Relaxed structures: amorphous SiO2/HfO2 with an oxide layer of 75% Ce and 25% La

Each slab has the added oxide between SiO2 below and HfO2 above. Learned potentials melted, quenched and relaxed it. DFT then relaxed only its middle, for up to 12 steps.

A slab (Ce6Hf24La2O111Si24), relaxed in r2SCAN:
167
Lattice="10.5 0 0 0 10.5 0 0 0 29" pbc="T T F"
O 6.88 1.986 5.037
O 9.453 3.037 5.026
O 0.9 5.006 5.13
O 8.8 5.603 5.251
O 7.811 8.13 5.272
O 8.746 0.333 5.41
O 3.539 5.602 5.428
O 6.226 5.941 5.53
Si 8.409 1.913 5.612
Si 9.922 4.499 5.646
O 1.839 7.519 5.64
O 4.389 0.881 5.689
O 4.967 3.49 5.735
Si 2.026 5.938 5.894
Si 7.684 6.596 5.873
O 2.057 10.131 5.941
Si 5.539 1.998 5.959
Si 4.941 5.082 6.046
O 10.185 8.838 5.959
Si 8.664 9.329 6.02
Si 1.22 8.806 6.383
Si 3.386 0.126 6.73
O 8.416 2.32 7.184
O 10.035 4.465 7.275
O 3.985 9.291 7.416
O 5.978 1.661 7.505
O 1.813 5.718 7.494
O 7.998 6.759 7.487
O 8.048 9.364 7.54
O 4.933 5.23 7.65
O 3.024 1.074 7.974
O 1.264 8.725 8.005
O 1.68 3.224 8.072
Si 0.859 4.606 8.189
O 5.887 7.891 8.199
Si 7.259 2.281 8.299
Si 7.469 8.053 8.339
Si 4.512 8.521 8.717
Si 2.793 2.389 8.885
O 4.239 3.073 8.904
O 6.767 3.707 8.904
Si 5.246 4.298 8.917
O 10.319 0.098 9.066
O 3.618 7.302 9.333
O 7.81 1.273 9.434
Si 0.894 9.403 9.407
O 0.396 5.121 9.634
O 8.012 8.084 9.852
Si 9.297 0.934 10.013
O 4.679 9.485 10.031
O 2.183 10.111 10.115
O 4.931 5.161 10.233
O 2.395 2.325 10.455
O 0.396 8.37 10.545
Si 3.917 6.354 10.63
O 9.946 2.181 10.724
Si 3.483 9.88 11.062
O 8.938 10.317 11.187
Si 8.19 8.867 11.261
O 2.545 6.035 11.442
Ce 10.491 6.073 11.468
O 3.999 0.773 11.767
O 4.699 7.064 11.865
Si 2.775 1.897 11.985
O 6.771 9.15 11.958
O 8.135 5.402 12.26
O 9.04 7.995 12.321
O 2.914 8.992 12.303
O 7.584 2.769 12.368
O 0.418 4.383 12.474
O 1.466 1.087 12.585
Ce 0.509 9.424 12.766
Ce 10.075 2.52 12.885
La 6.685 0.777 12.959
O 3.286 3.029 12.985
Si 7.536 4.181 13.152
Hf 3.088 7.074 13.214
La 6.661 7.069 13.218
O 1.038 7.404 13.261
O 9.029 0.701 13.748
O 6.099 4.664 13.758
O 8.572 3.936 14.384
O 4.671 7.598 14.484
O 5.384 1.835 14.564
O 3.236 5.56 14.588
Ce 4.242 3.768 14.83
O 0.206 9.39 14.867
O 0.214 2.405 15.125
O 0.234 5.487 15.13
O 7.899 7.557 15.168
O 6.439 9.919 15.231
Ce 10.319 7.3 15.794
Ce 9.593 0.578 15.927
Hf 4.855 0.607 16.033
Hf 9.789 3.975 16.007
O 3.406 9.837 15.995
O 2.105 7.619 16.063
Si 7.197 8.708 16.077
O 3.398 2.171 16.3
Hf 4 7.052 16.319
O 8.499 2.398 16.66
O 8.454 9.386 16.839
O 6.003 8.002 16.993
O 0.898 0.487 17.238
O 4.052 5.264 17.173
O 9.482 5.478 17.442
O 6.05 3.762 17.502
Hf 2.175 9.254 17.469
O 0.702 3.595 17.613
Hf 2.035 2.105 17.742
O 5.736 0.949 17.779
O 0.371 8.242 17.809
O 3.753 8.082 18.169
Hf 7.317 2.417 18.282
O 2.926 0.314 18.671
Hf 4.819 4.383 18.869
O 8.594 0.899 19.004
O 3.406 2.86 19.046
Hf 10.07 4.49 19.122
O 7.789 7.872 19.107
Hf 5.758 7.958 19.054
O 8.336 3.735 19.279
Hf 9.669 8.022 19.397
Hf 4.582 1.003 19.487
O 0.346 2.272 19.808
O 5.559 6.104 19.768
Si 9.898 0.92 19.877
O 5.825 2.645 19.89
O 0.124 6.289 19.892
O 5.592 9.765 19.928
O 0.088 9.913 19.915
O 4.423 0.964 21.56
O 9.672 0.962 21.556
O 4.422 4.462 21.561
O 9.671 4.457 21.552
O 4.422 7.962 21.559
O 9.67 7.96 21.552
O 1.702 4.463 21.748
O 1.703 0.961 21.751
O 6.952 0.966 21.755
O 6.951 4.464 21.754
O 1.701 7.961 21.752
O 6.951 7.965 21.76
Hf 0.587 2.711 22.033
Hf 5.837 2.715 22.044
Hf 0.589 6.21 22.034
Hf 5.839 6.214 22.044
Hf 0.589 9.711 22.036
Hf 5.84 9.716 22.043
Hf 3.175 0.961 23.143
Hf 8.426 0.964 23.143
Hf 3.173 4.462 23.143
Hf 8.427 4.462 23.141
Hf 3.175 7.961 23.144
Hf 8.429 7.962 23.144
O 4.472 2.712 23.52
O 9.725 2.712 23.513
O 4.473 6.213 23.519
O 9.725 6.21 23.509
O 4.473 9.711 23.516
O 9.725 9.707 23.512
O 2.03 2.714 23.559
O 7.281 2.715 23.568
O 2.03 6.211 23.565
O 7.283 6.213 23.57
O 2.031 9.712 23.566
O 7.283 9.718 23.57

A slab (Ce6Hf24La2O111Si24), relaxed in r2SCAN:
167
Lattice="10.5 0 0 0 10.5 0 0 0 30" pbc="T T F"
O 8.882 0.385 5.207
O 0.942 1.291 5.3
O 3.593 0.827 5.434
O 0.524 9.231 5.429
O 6.196 0.616 5.519
O 0.556 6.672 5.661
Si 10.387 0.167 5.787
O 2.601 3.229 5.942
Si 2.325 1.642 6.043
O 7.774 2.646 6
Si 7.65 1.052 6.053
O 9.667 4.363 6.158
O 2.803 8.039 6.166
O 5.389 7.23 6.349
Si 1.197 8.036 6.282
Si 4.857 0.524 6.417
O 7.023 5.058 6.423
Si 0.125 5.529 6.728
Si 8.195 3.984 6.779
O 4.294 5.002 6.754
Si 5.708 5.776 7.01
Si 4.173 8.086 7.026
O 4.696 9.592 7.119
Si 2.924 4.26 7.157
O 10.269 0.291 7.397
O 1.544 5.079 7.388
O 7.701 0.554 7.604
O 2.305 1.253 7.646
O 4.858 1.587 7.675
O 9.619 6.216 7.821
O 0.794 8.129 7.879
O 8.791 8.791 8.301
Si 8.999 10.402 8.307
O 8.339 3.732 8.376
O 3.883 7.493 8.52
Si 3.509 1.893 8.553
O 3.242 3.494 8.562
O 5.988 5.991 8.598
Si 9.894 7.629 8.558
Si 4.897 6.762 9.549
O 9.304 0.386 9.816
O 3.622 1.247 10.001
Si 8.292 3.771 9.993
O 10.205 7.473 10.134
O 9.825 4.212 10.376
O 7.811 2.301 10.546
O 3.989 5.776 10.471
O 5.613 7.825 10.501
O 6.991 10.086 10.534
O 7.212 4.674 10.797
Si 8.114 0.736 10.883
Si 6.694 8.695 11.323
O 8.014 7.759 11.472
Si 4.011 1.327 11.564
O 1.746 4.863 11.58
Si 9.588 7.521 11.625
Si 0.118 4.627 11.716
O 5.594 1.536 11.865
Si 3.119 5.729 11.861
Ce 5.841 3.71 12.23
O 3.384 2.647 12.257
O 10.001 6.055 12.293
O 3.637 10.404 12.27
O 8.456 0.583 12.439
O 2.665 7.104 12.571
O 10.247 8.517 12.716
O 10.454 3.474 12.807
O 6.114 8.941 12.799
O 4.236 5.175 12.938
O 1.419 0.749 13.258
Si 2.811 0.02 13.674
Ce 1.732 3.02 13.941
Ce 9.911 0.103 14.045
O 6.517 3.04 13.998
Ce 4.778 7.559 14.116
La 6.179 0.483 14.198
Ce 0.984 7.138 14.17
O 2.607 9.075 14.335
O 3.658 0.991 14.667
O 1.412 5.158 14.786
O 8.291 0.305 15.144
O 6.505 6.538 15.065
O 0.181 1.971 15.207
O 5.143 9.106 15.201
O 0.399 8.699 15.557
O 3.1 3.373 15.685
O 2.991 7.042 15.741
O 9.097 6.856 15.895
La 6.99 3.555 16.335
Si 7.511 6.865 16.312
O 1.862 0.345 16.617
Hf 2.795 5.197 16.586
Hf 2.572 8.975 16.578
Hf 3.397 1.699 16.783
O 5.466 1.804 16.764
O 7.451 8.313 17.09
Hf 0.025 1.574 17.217
Hf 9.767 8.29 17.276
O 9.055 2.972 17.409
O 7.207 5.676 17.395
O 4.518 5.098 17.494
O 4.155 9.411 17.595
O 9.642 10.249 17.691
O 1.637 2.617 17.771
O 1.621 5.546 18.045
O 1.316 8.392 18.029
O 7.146 0.337 18.29
Hf 5.975 9.119 18.524
O 3.771 1.865 18.734
O 6.554 3.523 18.669
O 9.306 7.079 18.846
Hf 5.775 1.67 19.011
Hf 5.843 5.455 19.013
O 5.696 7.352 19.236
O 10.301 1.627 19.397
Hf 8.747 0.167 19.65
Ce 9.002 3.702 19.572
Hf 1.956 2.215 19.808
O 5.109 10.421 19.864
O 2.159 0.217 20.04
Hf 1.953 5.478 19.997
Hf 1.783 8.8 20.046
O 3.279 3.921 20.072
O 3.153 7.222 20.067
O 7.665 1.862 20.219
O 0.624 3.942 20.219
O 7.63 5.34 20.232
O 7.522 9.085 20.184
O 10.187 9.151 20.155
Si 9.674 7.588 20.317
O 0.654 6.983 20.659
O 5.274 2.057 21.212
O 5.251 5.43 21.177
O 8.784 7.292 21.69
O 5.18 8.914 21.728
Hf 4.318 0.2 21.82
O 8.714 0.223 21.828
O 8.69 3.663 21.84
O 2.816 2.033 21.878
Hf 4.231 3.719 21.935
Hf 4.235 7.204 21.905
O 2.748 8.955 21.917
O 2.824 5.461 21.997
Hf 7.193 1.96 22.207
Hf 7.192 5.463 22.207
Hf 7.193 8.961 22.21
O 6.303 0.211 22.832
O 6.304 3.711 22.825
O 6.302 7.211 22.834
O 0.278 1.951 22.863
O 0.277 5.456 22.866
O 0.277 8.955 22.875
Hf 9.715 0.209 23.579
Hf 9.717 3.709 23.567
Hf 9.715 7.209 23.575
O 3.355 0.207 23.753
Hf 2.029 1.956 23.8
O 3.357 3.711 23.751
Hf 2.03 5.457 23.802
O 3.359 7.209 23.763
Hf 2.03 8.955 23.805
O 8.501 1.959 23.926
O 8.499 5.453 23.922
O 8.498 8.955 23.933
O 0.989 0.209 24.649
O 0.99 3.704 24.639
O 0.988 7.203 24.647

A slab (Ce6Hf24La2O111Si24), relaxed in r2SCAN:
167
Lattice="10.5 0 0 0 10.5 0 0 0 29" pbc="T T F"
O 8.595 2.858 5.022
O 0.786 3.398 5.198
O 10.207 0.818 5.287
O 5.875 2.416 5.343
O 2.65 5.409 5.361
O 3.262 2.797 5.497
Si 10.053 2.413 5.625
O 3.583 8.041 5.57
O 1.741 9.798 5.562
O 4.184 0.282 5.782
Si 7.246 3.088 5.923
Si 2.167 3.931 5.902
Si 4.482 1.883 6.028
O 9.866 8.601 5.981
O 5.073 6.066 6.135
Si 0.245 10.005 6.097
O 7.181 4.684 6.206
Si 3.532 6.531 6.174
O 7.477 7.368 6.172
Si 3.209 9.513 6.158
Si 6.567 6.095 6.709
Si 8.673 8.107 7.005
O 10.048 2.59 7.235
O 7.49 2.323 7.332
O 2.063 4.099 7.536
O 4.572 2.184 7.617
O 2.935 6.519 7.695
O 0.291 10.341 7.687
O 3.147 9.309 7.76
O 8.343 9.506 7.799
Si 8.811 2.454 8.255
O 6.499 6.269 8.33
O 8.938 7.068 8.274
Si 2.335 5.307 8.607
Si 9.527 10.202 8.697
O 8.512 4.204 8.854
Si 8.028 5.833 9.001
Si 5.148 1.638 9.125
O 9.128 1.208 9.228
O 4.739 0.061 9.322
Si 3.485 9.546 9.303
O 1.099 5.203 9.608
O 3.597 5.259 9.68
O 6.647 1.547 9.769
O 3.736 8.08 9.93
O 9.777 9.334 9.987
O 2.337 10.283 10.146
O 4.426 2.624 10.24
O 7.82 6.375 10.524
Si 3.815 6.622 10.595
O 1.083 1.876 11.089
O 5.257 6.447 11.211
Ce 1.852 3.872 11.271
Si 1.746 0.467 11.488
Si 6.71 7.079 11.494
O 0.102 7.389 11.53
O 6.505 8.69 11.464
Si 10.093 8.906 11.517
Ce 7.201 0.267 11.614
O 2.625 6.428 11.666
Si 4.94 2.918 11.8
O 6.114 4.026 12.092
O 0.716 9.895 12.104
Si 1.174 6.583 12.432
O 8.779 9.182 12.361
O 5.57 1.543 12.454
O 3.561 3.44 12.453
O 0.742 5.046 12.635
O 2.809 0.66 12.685
O 7.024 6.467 12.993
Si 6.455 4.947 13.431
O 7.777 0.749 13.697
O 1.596 7.438 13.685
Si 2.67 0.599 14.31
O 7.581 4.175 14.303
O 5.09 5.151 14.266
O 9.709 6.609 14.602
La 8.32 8.517 14.732
O 2.549 9.489 14.736
O 4.118 0.943 14.93
O 1.366 1.296 14.924
Ce 6.182 1.717 14.901
Si 1.328 8.364 14.964
O 0.014 9.268 14.997
Ce 9.146 5.128 15.736
Ce 9.844 1.089 15.813
O 6.32 10.183 15.821
O 2.875 3.676 15.895
La 4.435 8.856 16.036
O 10.27 3.213 16.118
Hf 4.452 4.872 16.14
O 1.825 7.472 16.21
O 5.786 3.37 16.258
O 7.746 6.93 16.287
O 5.061 6.793 16.522
O 8.734 9.914 16.705
O 7.853 1.839 16.931
Ce 1.732 3.307 17.532
O 2.972 5.343 17.794
Hf 7.09 10.464 17.781
O 0.291 1.252 17.922
O 2.93 1.336 17.94
O 8.051 4.917 17.911
O 0.258 5.387 17.852
Hf 6.707 6.682 17.954
O 3.161 8.838 18.008
O 5.683 1.448 18.132
O 5.508 4.947 18.102
O 6.007 8.703 18.079
Hf 6.748 3.242 18.207
Hf 1.684 6.934 18.214
O 0.498 8.678 18.213
Hf 1.798 10.313 18.581
O 8.367 7.088 19.214
O 8.46 10.375 19.33
Hf 9.535 5.089 19.43
O 8.323 3.074 19.513
O 3.139 3.364 19.505
Hf 4.255 1.579 19.58
Hf 9.656 1.621 19.61
Hf 4.114 5.14 19.598
Hf 9.582 8.611 19.607
Hf 4.483 8.656 19.625
O 3.063 6.938 19.75
O 0.307 3.393 19.897
O 5.641 3.292 20.016
O 0.322 6.795 20.01
O 5.621 6.837 19.951
O 3.113 10.347 20.053
O 5.639 10.325 20.08
O 0.411 10.394 20.121
O 4.482 1.594 21.687
O 9.733 1.599 21.681
O 4.479 5.097 21.685
O 9.727 5.099 21.682
O 4.481 8.597 21.688
O 9.73 8.591 21.685
O 1.758 1.592 21.883
O 7.01 1.594 21.874
O 1.756 5.094 21.887
O 7.006 5.094 21.875
O 1.758 8.588 21.886
O 7.008 8.594 21.876
Hf 0.644 3.343 22.169
Hf 5.892 3.343 22.166
Hf 0.642 6.841 22.175
Hf 5.892 6.844 22.165
Hf 0.645 10.341 22.168
Hf 5.891 10.344 22.169
Hf 3.229 1.591 23.272
Hf 8.479 1.594 23.264
Hf 3.23 5.091 23.273
Hf 8.476 5.093 23.266
Hf 3.229 8.59 23.275
Hf 8.477 8.592 23.267
O 4.522 3.343 23.639
O 9.77 3.346 23.637
O 4.526 6.844 23.641
O 9.771 6.842 23.646
O 4.523 10.346 23.644
O 9.771 10.346 23.635
O 2.081 3.342 23.699
O 7.329 3.343 23.692
O 2.083 6.841 23.705
O 7.33 6.844 23.69
O 2.081 10.34 23.698
O 7.331 10.344 23.693

A slab (Ce6Hf24La2O111Si24), relaxed in r2SCAN:
167
Lattice="10.5 0 0 0 10.5 0 0 0 30" pbc="T T F"
O 2.804 2.815 5.476
O 8.186 3.61 5.457
O 5.684 2.677 5.623
O 4.209 0.537 5.687
O 9.304 6.249 5.714
O 7.726 0.898 5.841
O 0.268 4.088 5.797
O 0.856 7.983 5.898
Si 4.201 2.12 6.049
Si 7.235 2.443 6.132
Si 9.264 4.665 6.13
O 8.827 8.846 6.14
O 6.186 9.282 6.119
O 3.549 8.567 6.207
Si 1.425 3.113 6.367
Si 9.853 7.605 6.45
Si 4.667 9.713 6.508
Si 7.643 9.903 6.533
O 0.707 1.694 6.761
Si 2.077 8.446 6.882
O 1.689 9.894 7.487
O 4.124 2.274 7.655
O 8.797 4.752 7.685
O 7.365 2.613 7.754
O 1.978 3.761 7.753
Si 0.971 0.713 8.044
O 2.145 7.383 8.115
O 10.065 7.369 8.076
O 4.688 10.034 8.096
O 7.71 10.076 8.143
Si 2.926 2.761 8.622
Si 7.881 3.848 8.672
O 10.11 0.345 8.807
O 6.399 4.528 9.033
O 1.993 1.491 9.052
Si 0.854 7.152 9.079
Si 7.281 9.789 9.649
Si 4.994 9.927 9.68
O 3.79 3.429 9.827
O 6.092 8.645 9.808
O 0.65 8.59 9.927
O 8.56 3.369 10.04
O 6.234 0.477 10.09
Si 5.283 4.138 10.194
O 0.913 5.973 10.171
Si 10.187 9.875 10.156
O 8.611 9.599 10.557
O 3.709 10.118 10.58
O 4.943 5.468 11.009
O 6.104 3.087 11.145
O 0.252 0.225 11.403
Si 7.701 3.373 11.469
Si 0.694 6.236 11.789
Ce 2.324 0.61 11.934
O 9.928 7.235 11.902
O 7.806 4.872 12.05
O 8.266 2.126 12.338
O 2.017 6.908 12.411
Ce 6.169 6.226 12.612
O 0.293 4.912 12.652
O 4.529 7.551 13.014
O 7.593 8.009 12.957
O 2.643 9.435 13.034
Si 9.143 7.723 13.235
Ce 8.505 0.257 13.267
Si 2.992 7.862 13.297
O 1.715 1.57 13.729
O 9.765 9.126 13.742
Si 10.245 5.054 14.199
O 6.016 4.788 14.255
O 9.404 6.532 14.344
O 6.885 0.581 14.708
O 9.204 4.039 14.836
O 9.79 1.132 14.89
O 2.713 7.707 14.895
Si 0.907 1.267 15.132
O 1.023 5.335 15.149
Si 5.713 5.033 15.802
O 1.527 10.431 15.834
O 4.061 5.072 15.929
Si 5.995 0.18 15.996
O 4.505 0.903 16.102
O 1.142 2.448 16.201
O 5.57 9.117 16.158
Hf 2.363 6.232 16.321
O 6.486 6.396 16.268
La 8.628 2.562 16.512
Ce 3.228 9.398 16.504
La 3.345 2.939 16.795
O 6.201 3.892 16.885
Ce 9.106 6.336 16.861
O 0.869 7.436 17.155
O 6.876 0.637 17.295
O 3.66 7.576 17.387
O 8.223 8.048 17.444
O 9.705 4.387 17.496
O 2.113 4.872 17.775
Ce 6.094 7.69 17.984
O 7.593 5.784 18.663
O 2.193 9.703 18.744
O 10.033 2.264 18.88
O 2.065 2.412 18.877
O 4.745 2.583 18.893
O 7.386 2.612 18.925
Hf 0.677 4.121 18.948
O 4.928 5.869 18.905
O 4.992 9.713 18.86
O 10.103 9.645 19.009
Hf 6.062 0.976 19.147
O 10.292 6.162 19.132
Hf 0.804 7.988 19.072
Hf 6.234 4.306 19.151
Hf 0.922 0.762 19.403
O 2.403 7.611 20.201
O 7.633 7.872 20.243
O 7.604 0.591 20.379
O 2.366 4.436 20.415
Hf 8.702 6.098 20.425
Hf 3.648 9.491 20.391
Hf 8.74 2.542 20.468
Hf 3.419 2.615 20.489
Hf 3.68 6.034 20.474
Hf 8.775 9.446 20.541
O 7.595 4.347 20.727
O 2.371 0.754 20.782
O 10.12 4.149 20.806
O 4.878 0.828 20.893
O 4.905 4.228 20.915
O 10.121 0.827 20.99
O 4.785 7.825 20.954
O 10.148 7.862 20.95
O 3.717 2.534 22.577
O 8.968 2.542 22.58
O 3.722 6.04 22.576
O 8.97 6.038 22.581
O 3.72 9.545 22.58
O 8.972 9.539 22.581
O 0.996 2.539 22.776
O 6.246 2.537 22.774
O 0.998 6.038 22.77
O 6.248 6.04 22.777
O 0.998 9.538 22.778
O 6.25 9.539 22.771
Hf 5.131 0.787 23.064
Hf 10.383 0.788 23.064
Hf 5.135 4.288 23.06
Hf 10.382 4.289 23.064
Hf 5.136 7.79 23.062
Hf 10.384 7.787 23.064
Hf 2.469 2.537 24.163
Hf 7.716 2.537 24.164
Hf 2.47 6.037 24.159
Hf 7.72 6.038 24.167
Hf 2.47 9.538 24.165
Hf 7.719 9.538 24.164
O 3.763 0.79 24.539
O 9.011 0.791 24.535
O 3.764 4.287 24.53
O 9.013 4.29 24.539
O 3.764 7.79 24.531
O 9.014 7.788 24.537
O 1.321 0.789 24.591
O 6.57 0.788 24.59
O 1.323 4.291 24.589
O 6.572 4.288 24.588
O 1.323 7.785 24.59
O 6.573 7.792 24.592

A slab (Ce6Hf24La2O111Si24), relaxed in r2SCAN:
167
Lattice="10.5 0 0 0 10.5 0 0 0 29" pbc="T T F"
O 7.322 1.73 5.108
O 6.641 9.567 5.188
O 9.236 10.458 5.217
O 0.609 8.67 5.333
O 7.77 4.581 5.426
O 7.495 7.1 5.374
O 1.306 0.767 5.576
O 10.034 6.24 5.639
Si 7.697 0.242 5.66
O 2.22 6.694 5.833
O 4.83 7.526 5.776
Si 6.352 8.117 5.92
Si 0.179 10.134 5.871
O 3.028 2.708 6.047
Si 7.357 3.101 6.014
Si 8.454 5.959 6.016
O 4.219 4.967 6.136
Si 0.727 7.261 6.134
Si 3.73 6.478 6.4
O 5.844 3.1 6.632
Si 1.938 1.7 6.748
Si 4.263 3.494 6.803
O 8.655 2.882 6.943
O 7.672 0.173 7.294
O 0.671 2.4 7.549
O 6.643 8.289 7.503
O 0.143 10.117 7.501
O 8.443 6.073 7.649
O 0.541 7.594 7.734
O 2.887 0.908 7.835
O 3.634 6.554 7.998
Si 9.725 2.888 8.13
Si 7.491 9.409 8.303
O 3.903 3.24 8.395
Si 0.024 8.908 8.582
O 10.012 4.357 8.765
O 8.897 8.794 8.771
Si 3.463 1.857 9.119
Si 8.988 5.558 9.104
O 8.991 1.921 9.171
Si 3.778 6.635 9.606
O 6.591 9.672 9.571
O 4.723 1.027 9.658
O 7.641 5.167 9.912
O 2.314 6.112 10.024
O 5.049 5.744 10.09
O 0.522 8.979 10.112
O 10.004 6.327 10.157
O 3.98 8.081 10.337
O 2.558 2.364 10.384
Si 5.831 0.228 10.475
Si 8.595 1.566 10.658
Si 6.266 4.928 10.76
Si 0.971 5.933 10.86
O 9.54 0.343 11.035
O 7.049 1.169 10.995
O 5.937 3.412 11.085
O 0.919 4.342 11.245
Si 10.061 9.345 11.446
O 8.886 2.725 11.717
Si 2.175 3.334 11.676
O 5.205 9.972 11.732
Si 4.333 8.596 11.855
O 8.879 8.452 12.044
O 0.953 6.783 12.236
O 6.734 5.397 12.313
O 3.262 4.231 12.464
O 5.242 7.464 12.585
O 0.55 9.811 12.654
O 3.143 8.926 12.837
O 1.559 2.409 12.859
Ce 6.916 2.747 13.013
La 9.368 5.919 13.235
Ce 10.219 1.465 13.32
Si 6.11 6.441 13.448
O 8.321 0.517 13.69
Hf 1.412 8.263 13.811
O 8.482 3.36 14.111
O 7.465 7.027 14.088
Hf 8.184 9.034 14.311
O 10.022 7.834 14.367
Ce 2.615 4.755 14.621
O 5.302 5.641 14.593
O 2.716 6.943 14.643
O 6.157 9.222 14.76
O 6.194 1.869 14.898
O 0.394 5.194 14.861
O 1.918 9.613 15.219
O 10.474 1.358 15.408
Ce 4.223 9.013 15.394
O 3.751 0.898 15.462
Si 4.949 1.877 15.946
O 4.411 3.459 15.905
O 1.956 2.919 16.087
O 8.768 9.529 16.077
Hf 1.747 0.876 16.296
La 8.261 1.923 16.355
Hf 5.8 5.077 16.564
O 7.339 4.038 16.69
O 2.357 5.357 16.779
Hf 0.196 5.769 16.792
O 9.19 6.972 16.968
O 5.499 1.395 17.398
O 4.1 9.467 17.379
O 5.995 6.747 17.623
O 10.12 4.115 17.727
O 0.689 10.328 17.688
Hf 2.947 3.631 17.754
Hf 9.603 8.8 17.77
O 0.897 7.424 18.02
O 8.678 0.412 18.148
O 4.876 4.188 18.167
O 2.606 1.603 18.277
Hf 4.356 0.214 18.94
O 8.054 8.52 19.09
O 2.346 4.729 19.305
O 7.83 2.672 19.422
Hf 6.72 7.025 19.428
O 7.765 5.294 19.508
Hf 1.117 0.439 19.589
Hf 9.464 3.979 19.56
Hf 6.155 3.82 19.685
Ce 1.937 6.682 19.662
O 2.768 9.871 19.762
Ce 7.793 0.213 19.869
O 5.619 9.48 19.934
O 5.169 2.068 20.11
O 10.452 2.186 20.11
O 10.281 9.51 20.068
O 5.28 5.748 20.206
O 10.473 5.688 20.166
O 1.273 0.467 21.792
O 6.522 0.467 21.781
O 1.271 3.965 21.788
O 6.52 3.97 21.781
O 1.273 7.471 21.787
O 6.521 7.466 21.779
O 3.994 0.47 21.974
O 9.247 0.468 21.981
O 3.99 3.968 21.973
O 9.245 3.969 21.981
O 3.995 7.468 21.981
O 9.243 7.471 21.976
Hf 5.11 2.22 22.261
Hf 10.362 2.219 22.273
Hf 5.108 5.717 22.263
Hf 10.358 5.721 22.267
Hf 5.111 9.22 22.261
Hf 10.363 9.218 22.272
Hf 2.529 0.467 23.372
Hf 7.774 0.466 23.367
Hf 2.524 3.966 23.371
Hf 7.771 3.968 23.367
Hf 2.524 7.468 23.372
Hf 7.771 7.467 23.366
O 1.23 2.219 23.749
O 6.478 2.221 23.734
O 1.226 5.722 23.739
O 6.474 5.719 23.738
O 1.232 9.217 23.747
O 6.479 9.219 23.735
O 3.674 2.218 23.79
O 8.919 2.218 23.794
O 3.669 5.714 23.791
O 8.917 5.721 23.791
O 3.675 9.221 23.79
O 8.92 9.216 23.794
